Relaxed surfaces of ScAgSn (F-43m)

Miller indices refer to the conventional cell with roughly a = 6.5 Å. A slab's termination, or an adsorbate's site, needn't be the most stable one. Unless it was free, the lattice is the bulk crystal's, which may come from another functional.

A (100) slab (10 Ag, 10 Sc and 10 Sn atoms), relaxed in r2SCAN:
30
Lattice="6.4801 0 0 0 6.4801 0 0 0 31.1003" pbc="T T F"
Ag 1.62 4.86 7.762
Sn 3.318 0.078 8.989
Sn 6.402 3.162 8.989
Sc 6.299 0.182 9.143
Sc 3.422 3.058 9.143
Ag 1.62 1.62 10.701
Ag 4.86 4.86 10.701
Sc 3.243 0.002 12.304
Sn 6.476 0.004 12.316
Sn 3.244 3.236 12.316
Sc 6.478 3.238 12.304
Ag 4.86 1.62 13.934
Ag 1.62 4.86 13.923
Sc 0.003 0 15.55
Sn 3.239 0 15.55
Sn 0.001 3.24 15.55
Sc 3.237 3.24 15.55
Ag 1.62 1.62 17.178
Ag 4.86 4.86 17.166
Sn 3.244 3.244 18.784
Sc 6.478 3.242 18.797
Sc 3.243 6.478 18.797
Sn 6.476 6.476 18.784
Ag 4.86 1.62 20.4
Ag 1.62 4.86 20.399
Sc 3.422 3.422 21.957
Sc 6.299 6.298 21.957
Sn 6.402 3.318 22.111
Sn 3.318 6.402 22.111
Ag 1.62 1.62 23.338

A (100) slab (5 Ag, 5 Sc and 5 Sn atoms), relaxed in r2SCAN with the first 6 atoms held:
15
Lattice="4.5821 0 0 0 4.5821 0 0 0 29.4803" pbc="T T F"
Ag 2.291 0 12.31
Sc 0 0 13.93
Sn 2.291 2.291 13.93
Ag 0 2.291 15.55
Sn 0 0 17.17
Sc 2.291 2.291 17.17
Sn 2.291 2.291 7.395
Sc 0 0 7.468
Ag 0 2.291 9.087
Sn 0 0 10.698
Sc 2.291 2.291 10.674
Ag 2.291 0 18.789
Sc 0 0 20.314
Sn 2.291 2.291 20.511
Ag 0 2.291 22.018

A (111) slab (4 Ag, 4 Sc and 4 Sn atoms), relaxed in r2SCAN with the first 6 atoms held:
12
Lattice="4.5821 0 0 -2.2911 3.9683 0 0 0 27.9946" pbc="T T F"
Sn 2.291 1.323 11.191
Ag 0 0 12.127
Sc 0 2.646 13.062
Sn 0 0 14.933
Ag 0 2.646 15.868
Sc 2.291 1.323 16.803
Sn 0 2.646 7.826
Ag 2.291 1.323 8.331
Sc 0 0 9.309
Sn 0 2.646 18.661
Ag 2.291 1.323 19.71
Sc 0 0 20.322

A (110) slab (7 Ag, 7 Sc and 7 Sn atoms), relaxed in r2SCAN:
21
Lattice="4.5821 0 0 0 6.4801 0 0 0 28.6464" pbc="T T F"
Sn 0 3.385 7.285
Ag 2.291 1.76 7.437
Sc 0 0.021 7.588
Sc 2.291 3.204 9.734
Sn 2.291 6.449 9.694
Ag 0 4.814 9.775
Ag 2.291 1.571 12.025
Sn 0 3.198 12.045
Sc 0 6.449 12.035
Sc 2.291 3.189 14.323
Ag 0 4.822 14.323
Sn 2.291 6.429 14.323
Ag 2.291 1.571 16.621
Sn 0 3.198 16.602
Sc 0 6.449 16.611
Sc 2.291 3.204 18.912
Ag 0 4.814 18.871
Sn 2.291 6.449 18.952
Sc 0 0.021 21.058
Ag 2.291 1.76 21.209
Sn 0 3.385 21.361

A (311) slab (8 Ag, 8 Sc and 8 Sn atoms), relaxed in r2SCAN with the first 10 atoms held:
24
Lattice="4.5821 0 0 -2.2911 7.5986 0 0 0 30.0422" pbc="T T F"
Sn 2.291 6.217 11.846
Sc 2.291 0.691 12.823
Ag 0 5.526 13.311
Sn 0 2.763 13.8
Sc 2.291 4.835 14.777
Ag 2.291 2.072 15.265
Sn 0 6.908 15.754
Sc 0 1.382 16.731
Ag 2.291 6.217 17.219
Sn 2.291 3.454 17.708
Ag 2.291 0.805 7.476
Sn 0 5.735 8.059
Sc 2.291 7.593 9.012
Ag 2.291 4.81 9.277
Sn 2.291 2.119 9.902
Sc 0 4.176 10.805
Ag 0 1.407 11.394
Sc 0 5.52 18.698
Ag 0 2.751 19.137
Sn 0 0.029 19.691
Sc 2.291 2.172 20.706
Ag 0 6.954 21.165
Sn 0 4.005 21.644
Sc 2.291 5.698 22.07
